Relaxed structures from a DFT study of CCCHCH(O)O adsorbed on W(110)

They can include metastable forms and reference structures, such as a clean host or a free molecule. Learned potentials proposed many of the starting structures, and made any amorphous part.

A slab (C4H2O2W64), relaxed in rev-vdW-DF2 with the first 32 atoms held:
72
Lattice="10.9878 0 0 -3.6626 10.3594 0 0 0 22.5" pbc="T T F"
W 0 0 6
W 2.747 0 6
W 5.494 0 6
W 8.241 0 6
W -0.916 2.59 6
W 1.831 2.59 6
W 4.578 2.59 6
W 7.325 2.59 6
W -1.831 5.18 6
W 0.916 5.18 6
W 3.663 5.18 6
W 6.41 5.18 6
W -2.747 7.769 6
W 0 7.769 6
W 2.747 7.769 6
W 5.494 7.769 6
W 0.916 1.295 8.243
W 3.663 1.295 8.243
W 6.41 1.295 8.243
W 9.156 1.295 8.243
W 0 3.885 8.243
W 2.747 3.885 8.243
W 5.494 3.885 8.243
W 8.241 3.885 8.243
W -0.916 6.475 8.243
W 1.831 6.475 8.243
W 4.578 6.475 8.243
W 7.325 6.475 8.243
W -1.831 9.064 8.243
W 0.916 9.064 8.243
W 3.663 9.064 8.243
W 6.41 9.064 8.243
W -1.815 5.214 10.448
W 2.736 0 10.493
W 8.22 0.017 10.515
W 10.968 0.015 10.488
W 1.824 2.589 10.478
W 4.586 2.561 10.487
W 7.306 2.583 10.538
W 10.061 2.592 10.492
W 0.923 5.182 10.479
W 3.674 5.164 10.496
W 6.41 5.179 10.507
W -2.736 7.794 10.459
W 0.008 7.771 10.489
W 2.758 7.757 10.495
W 5.503 7.769 10.491
W 1.826 10.342 10.476
W 3.623 1.268 12.618
W 2.723 3.862 12.636
W -0.876 6.486 12.627
W 3.646 9.015 12.643
W -1.849 9.054 12.639
W 0.905 9.058 12.643
W 6.374 9.088 12.635
W 0.873 1.302 12.654
W 0.028 3.893 12.652
W 8.357 3.95 12.658
W 1.824 6.47 12.667
W 7.352 6.509 12.667
W 6.368 1.203 12.796
W 9.158 1.281 12.754
W 5.439 3.817 12.753
W 4.555 6.454 12.756
C 5.849 5.594 14.045
C 7.022 4.861 14.166
O 7.78 1.373 14.391
O 5.841 2.5 14.401
C 7.811 3.818 14.809
C 7.118 2.508 15.05
H 8.575 4.117 15.534
H 6.991 2.225 16.108

A slab (C4H2O2W64), relaxed in rev-vdW-DF2 with the first 32 atoms held:
72
Lattice="10.9878 0 0 -3.6626 10.3594 0 0 0 22.5" pbc="T T F"
W 0 0 6
W 2.747 0 6
W 5.494 0 6
W 8.241 0 6
W -0.916 2.59 6
W 1.831 2.59 6
W 4.578 2.59 6
W 7.325 2.59 6
W -1.831 5.18 6
W 0.916 5.18 6
W 3.663 5.18 6
W 6.41 5.18 6
W -2.747 7.769 6
W 0 7.769 6
W 2.747 7.769 6
W 5.494 7.769 6
W 0.916 1.295 8.243
W 3.663 1.295 8.243
W 6.41 1.295 8.243
W 9.156 1.295 8.243
W 0 3.885 8.243
W 2.747 3.885 8.243
W 5.494 3.885 8.243
W 8.241 3.885 8.243
W -0.916 6.475 8.243
W 1.831 6.475 8.243
W 4.578 6.475 8.243
W 7.325 6.475 8.243
W -1.831 9.064 8.243
W 0.916 9.064 8.243
W 3.663 9.064 8.243
W 6.41 9.064 8.243
W 0.932 5.214 10.448
W 2.728 0.015 10.488
W 5.483 0 10.492
W 10.967 0.017 10.515
W 1.821 2.592 10.492
W 4.571 2.589 10.478
W 7.333 2.561 10.487
W 10.053 2.583 10.538
W -1.831 5.179 10.507
W 3.67 5.182 10.479
W 6.421 5.164 10.496
W -2.738 7.769 10.491
W 0.011 7.795 10.459
W 2.755 7.771 10.489
W 5.506 7.757 10.495
W 4.573 10.342 10.476
W 6.371 1.268 12.618
W 5.47 3.862 12.636
W 1.871 6.486 12.627
W 6.393 9.015 12.643
W -1.867 9.089 12.634
W 0.898 9.055 12.639
W 3.652 9.058 12.643
W 3.62 1.303 12.654
W 2.776 3.894 12.652
W 0.116 3.951 12.657
W -0.888 6.51 12.667
W 4.571 6.47 12.667
W 9.115 1.204 12.797
W 0.918 1.282 12.754
W 8.187 3.818 12.753
W 7.303 6.455 12.757
C 8.599 5.594 14.046
C -1.215 4.86 14.165
O -0.459 1.374 14.388
O 8.59 2.501 14.402
C -0.425 3.818 14.807
C 9.869 2.509 15.049
H 0.338 4.117 15.533
H 9.744 2.225 16.107

A slab (C4H2O2W64), relaxed in rev-vdW-DF2 with the first 32 atoms held:
72
Lattice="10.9878 0 0 -3.6626 10.3594 0 0 0 22.5" pbc="T T F"
W 0 0 6
W 2.747 0 6
W 5.494 0 6
W 8.241 0 6
W -0.916 2.59 6
W 1.831 2.59 6
W 4.578 2.59 6
W 7.325 2.59 6
W -1.831 5.18 6
W 0.916 5.18 6
W 3.663 5.18 6
W 6.41 5.18 6
W -2.747 7.769 6
W 0 7.769 6
W 2.747 7.769 6
W 5.494 7.769 6
W 0.916 1.295 8.243
W 3.663 1.295 8.243
W 6.41 1.295 8.243
W 9.156 1.295 8.243
W 0 3.885 8.243
W 2.747 3.885 8.243
W 5.494 3.885 8.243
W 8.241 3.885 8.243
W -0.916 6.475 8.243
W 1.831 6.475 8.243
W 4.578 6.475 8.243
W 7.325 6.475 8.243
W -1.831 9.064 8.243
W 0.916 9.064 8.243
W 3.663 9.064 8.243
W 6.41 9.064 8.243
W 5.512 0.012 10.47
W 8.248 0.013 10.476
W 1.83 2.59 10.473
W 4.58 2.597 10.48
W 7.324 2.592 10.485
W 10.072 2.577 10.486
W 0.89 5.178 10.477
W 3.647 5.188 10.498
W 6.406 5.18 10.483
W 9.148 5.162 10.46
W -2.719 7.753 10.506
W 2.743 7.778 10.515
W 5.497 7.78 10.49
W -3.652 10.345 10.48
W -0.902 10.347 10.498
W 0.015 7.759 10.555
W 0.939 1.282 12.634
W 6.416 1.323 12.645
W 9.159 1.275 12.641
W 3.68 1.359 12.624
W -0.01 3.858 12.626
W 2.725 3.883 12.642
W 8.228 3.862 12.627
W 7.307 6.463 12.648
W 6.453 9.054 12.631
W 5.498 3.862 12.665
W 4.644 6.42 12.724
W -1.819 9.123 12.71
W 3.655 9.086 12.702
W -0.966 6.346 12.785
W 1.804 6.419 12.775
W 0.97 9.197 12.753
C 3.432 7.392 13.99
C 2.192 8.019 14.273
O -0.428 8.884 14.282
O -1.116 6.702 14.723
C 1.19 7.219 14.926
C -0.224 7.693 15.123
H 1.521 6.45 15.635
H -0.457 8.007 16.157

A slab (C4H2O2W64), relaxed in rev-vdW-DF2 with the first 32 atoms held:
72
Lattice="10.9878 0 0 -3.6626 10.3594 0 0 0 22.5" pbc="T T F"
W 0 0 6
W 2.747 0 6
W 5.494 0 6
W 8.241 0 6
W -0.916 2.59 6
W 1.831 2.59 6
W 4.578 2.59 6
W 7.325 2.59 6
W -1.831 5.18 6
W 0.916 5.18 6
W 3.663 5.18 6
W 6.41 5.18 6
W -2.747 7.769 6
W 0 7.769 6
W 2.747 7.769 6
W 5.494 7.769 6
W 0.916 1.295 8.243
W 3.663 1.295 8.243
W 6.41 1.295 8.243
W 9.156 1.295 8.243
W 0 3.885 8.243
W 2.747 3.885 8.243
W 5.494 3.885 8.243
W 8.241 3.885 8.243
W -0.916 6.475 8.243
W 1.831 6.475 8.243
W 4.578 6.475 8.243
W 7.325 6.475 8.243
W -1.831 9.064 8.243
W 0.916 9.064 8.243
W 3.663 9.064 8.243
W 6.41 9.064 8.243
W -0.027 7.742 10.448
W 2.747 0 10.507
W 5.494 0.02 10.538
W 8.217 0.014 10.515
W -0.9 2.583 10.495
W 1.85 2.584 10.497
W 4.607 2.592 10.487
W 7.34 2.601 10.476
W 0.916 5.172 10.479
W 3.661 5.187 10.478
W 6.405 5.19 10.492
W 9.158 5.172 10.489
W 2.741 7.779 10.492
W 5.473 7.783 10.488
W 8.221 7.75 10.459
W -3.659 10.351 10.491
W 9.197 1.327 12.642
W 2.76 3.915 12.636
W 5.506 3.931 12.618
W 8.243 3.898 12.643
W -0.914 6.433 12.627
W 7.329 6.495 12.639
W 6.374 9.09 12.634
W 0.002 3.893 12.667
W 1.832 6.444 12.652
W 4.557 6.512 12.654
W 0.892 8.933 12.658
W -1.856 9.027 12.667
W 0.926 1.323 12.757
W 3.707 1.369 12.754
W 6.481 1.365 12.796
W 3.675 9.066 12.754
C 2.17 0.387 14.045
C -0.409 9.885 14.164
O 5.082 1.429 14.402
O 3.129 10.335 14.388
C 0.836 9.489 14.808
C 5.503 0.22 15.049
H 0.81 8.673 15.537
H 5.728 0.433 16.106

A slab (C4H2O2W64), relaxed in rev-vdW-DF2 with the first 32 atoms held:
72
Lattice="10.9878 0 0 -3.6626 10.3594 0 0 0 22.5" pbc="T T F"
W 0 0 6
W 2.747 0 6
W 5.494 0 6
W 8.241 0 6
W -0.916 2.59 6
W 1.831 2.59 6
W 4.578 2.59 6
W 7.325 2.59 6
W -1.831 5.18 6
W 0.916 5.18 6
W 3.663 5.18 6
W 6.41 5.18 6
W -2.747 7.769 6
W 0 7.769 6
W 2.747 7.769 6
W 5.494 7.769 6
W 0.916 1.295 8.243
W 3.663 1.295 8.243
W 6.41 1.295 8.243
W 9.156 1.295 8.243
W 0 3.885 8.243
W 2.747 3.885 8.243
W 5.494 3.885 8.243
W 8.241 3.885 8.243
W -0.916 6.475 8.243
W 1.831 6.475 8.243
W 4.578 6.475 8.243
W 7.325 6.475 8.243
W -1.831 9.064 8.243
W 0.916 9.064 8.243
W 3.663 9.064 8.243
W 6.41 9.064 8.243
W 0.001 0.006 10.489
W 5.486 0.002 10.478
W 8.238 0.011 10.482
W 1.828 2.571 10.473
W 4.56 2.581 10.464
W 7.306 2.6 10.504
W 10.064 2.593 10.491
W -1.835 5.193 10.49
W 0.926 5.168 10.502
W 3.663 5.18 10.538
W 6.407 5.181 10.507
W -2.74 7.778 10.477
W 0.02 7.752 10.496
W 2.748 7.765 10.497
W 5.518 7.785 10.46
W -0.915 10.343 10.489
W 0.913 1.284 12.642
W 3.648 1.275 12.639
W 6.38 1.291 12.642
W -0.044 3.87 12.637
W -0.894 6.462 12.633
W -1.834 9.047 12.648
W 0.924 9.056 12.647
W 3.666 9.137 12.616
W 6.422 9.107 12.634
W 9.16 1.28 12.664
W 2.735 3.785 12.7
W 8.276 3.842 12.739
W 7.309 6.488 12.71
W 4.656 6.614 12.665
W 5.416 3.833 12.77
W 1.826 6.472 12.815
C 7.018 4.77 14.012
C 5.799 5.445 14.243
O 3.395 6.788 14.337
O 2.215 4.905 14.374
C 4.654 4.777 14.839
C 3.354 5.532 15.02
H 4.853 4.008 15.596
H 3.085 5.69 16.078
